Relaxed crystal structures

Zr2W3Si (P63/mmc), relaxed in r2SCAN:
{"group": "P6_3/mmc", "cell": {"a": 5.316, "c": 8.66}, "sites": [["Zr", "4f", "1/3", "2/3", 0.0627], ["Si", "2a", 0, 0, 0], ["W", "6h", 0.8301, 0.6602, 0.25]]}

Zr3Re2OsSi2B (Amm2), relaxed in r2SCAN:
{"group": "Amm2", "cell": {"a": 3.352, "b": 11.859, "c": 6.828}, "sites": [["Zr", "2b", 0.5, 0, 0.597], ["Zr", "4e", 0.5, 0.3036, 0.6852], ["Os", "2a", 0, 0, 0.2312], ["Re", "4d", 0, 0.1197, 0.8707], ["Si", "4d", 0, 0.3332, -0.0095], ["B", "2b", 0.5, 0, -0.0138]]}

ZrRuB (P-62m), relaxed in r2SCAN:
{"group": "P-62m", "cell": {"a": 6.554, "c": 3.209}, "sites": [["Zr", "3g", 0.5916, 0, 0.5], ["Ru", "3f", 0.2442, 0, 0], ["B", "2c", "1/3", "2/3", 0], ["B", "1b", 0, 0, 0.5]]}

ZrOsB (P-62m), relaxed in r2SCAN:
{"group": "P-62m", "cell": {"a": 9.271, "c": 3.241}, "sites": [["Zr", "3g", 0.799, 0, 0.5], ["Zr", "3g", 0.4264, 0, 0.5], ["Os", "6j", 0.4707, 0.2724, 0], ["B", "1a", 0, 0, 0], ["B", "3f", 0.2082, 0, 0], ["B", "2d", "1/3", "2/3", 0.5]]}

ZrRuB (Pmma), relaxed in r2SCAN:
{"group": "Pmma", "cell": {"a": 11.282, "b": 3.241, "c": 6.53}, "sites": [["Zr", "2f", 0.25, 0.5, 0.1397], ["Zr", "4j", 0.0479, 0.5, 0.7558], ["Ru", "4i", 0.1277, 0, 0.4197], ["Ru", "2e", 0.25, 0, 0.789], ["B", "4i", 0.0784, 0, 0.0471], ["B", "2f", 0.25, 0.5, 0.5411]]}

ZrRuB (Pmma), relaxed in PBEsol:
{"group": "Pmma", "cell": {"a": 11.203, "b": 3.218, "c": 6.479}, "sites": [["Zr", "2f", 0.25, 0.5, 0.1395], ["Zr", "4j", 0.0477, 0.5, 0.7566], ["Ru", "4i", 0.1275, 0, 0.42], ["Ru", "2e", 0.25, 0, 0.7898], ["B", "4i", 0.0797, 0, 0.048], ["B", "2f", 0.25, 0.5, 0.5417]]}

Zr3Ru2OsB3 (Pmma), relaxed in r2SCAN:
{"group": "Pmma", "cell": {"a": 11.292, "b": 3.241, "c": 6.544}, "sites": [["Zr", "2f", 0.25, 0.5, 0.1441], ["Zr", "4j", 0.0463, 0.5, 0.7565], ["Ru", "4i", 0.1275, 0, 0.422], ["Os", "2e", 0.25, 0, 0.7919], ["B", "4i", 0.0803, 0, 0.046], ["B", "2f", 0.25, 0.5, 0.5465]]}

Zr5W3Re4Si6 (Amm2), relaxed in r2SCAN:
{"group": "Amm2", "cell": {"a": 6.804, "b": 12.035, "c": 6.973}, "sites": [["W", "2a", 0, 0, 0.6], ["Zr", "4d", 0, 0.3002, 0.7153], ["Si", "2a", 0, 0, 0.0037], ["Zr", "2b", 0.5, 0, 0.6123], ["Zr", "4e", 0.5, 0.2979, 0.7219], ["Si", "2b", 0.5, 0, 0.0127], ["W", "4c", 0.2417, 0, 0.272], ["Re", "8f", 0.247, 0.1262, 0.8838], ["Si", "8f", 0.2443, 0.3351, 0.0178]]}

Zr3WReOsSi3 (Pm), relaxed in r2SCAN:
{"group": "Pm", "cell": {"a": 7.007, "b": 3.438, "c": 6.983, "beta": 120.29}, "sites": [["Zr", "1b", 0.5965, 0.5, 0], ["Zr", "1b", 0.005, 0.5, 0.5918], ["Zr", "1b", 0.4015, 0.5, 0.3967], ["W", "1a", 0.2525, 0, -0.0049], ["Re", "1a", -0.0001, 0, 0.2483], ["Os", "1a", 0.7455, 0, 0.7414], ["Si", "1a", 0.3354, 0, 0.663], ["Si", "1a", 0.6674, 0, 0.3317], ["Si", "1b", -0.0043, 0.5, -0.006]]}

Zr3Ru2OsB3 (Amm2), relaxed in r2SCAN:
{"group": "Amm2", "cell": {"a": 3.24, "b": 16.024, "c": 9.235}, "sites": [["Zr", "2b", 0.5, 0, 0.799], ["Zr", "4e", 0.5, 0.3981, 0.6013], ["Zr", "2b", 0.5, 0, 0.4255], ["Zr", "4e", 0.5, 0.2132, 0.7884], ["Ru", "4d", 0, 0.1367, 0.3343], ["Os", "4d", 0, 0.0993, 0.6274], ["Ru", "4d", 0, 0.236, 0.0369], ["B", "2a", 0, 0, 0.0007], ["B", "2a", 0, 0, 0.2049], ["B", "4d", 0, 0.1036, 0.8952], ["B", "4e", 0.5, 0.3341, 0.0007]]}

Zr3Ru2OsB3 (P2/m), relaxed in r2SCAN:
{"group": "P2/m", "cell": {"a": 11.314, "b": 3.239, "c": 6.536, "beta": 90.2}, "sites": [["Zr", "2n", 0.2508, 0.5, 0.1379], ["Zr", "2n", 0.0492, 0.5, 0.7579], ["Zr", "2n", 0.452, 0.5, 0.7548], ["Os", "2m", 0.1273, 0, 0.4187], ["Ru", "2m", 0.3727, 0, 0.4193], ["Ru", "2m", 0.2513, 0, 0.7886], ["B", "2m", 0.0792, 0, 0.0509], ["B", "2m", 0.4219, 0, 0.0463], ["B", "2n", 0.2488, 0.5, 0.5385]]}

Zr3RuOs2B3 (Pmma), relaxed in r2SCAN:
{"group": "Pmma", "cell": {"a": 11.343, "b": 3.239, "c": 6.54}, "sites": [["Zr", "2f", 0.25, 0.5, 0.1363], ["Zr", "4j", 0.0489, 0.5, 0.7572], ["Os", "4i", 0.1271, 0, 0.4186], ["Ru", "2e", 0.25, 0, 0.7887], ["B", "4i", 0.0791, 0, 0.0503], ["B", "2f", 0.25, 0.5, 0.5372]]}
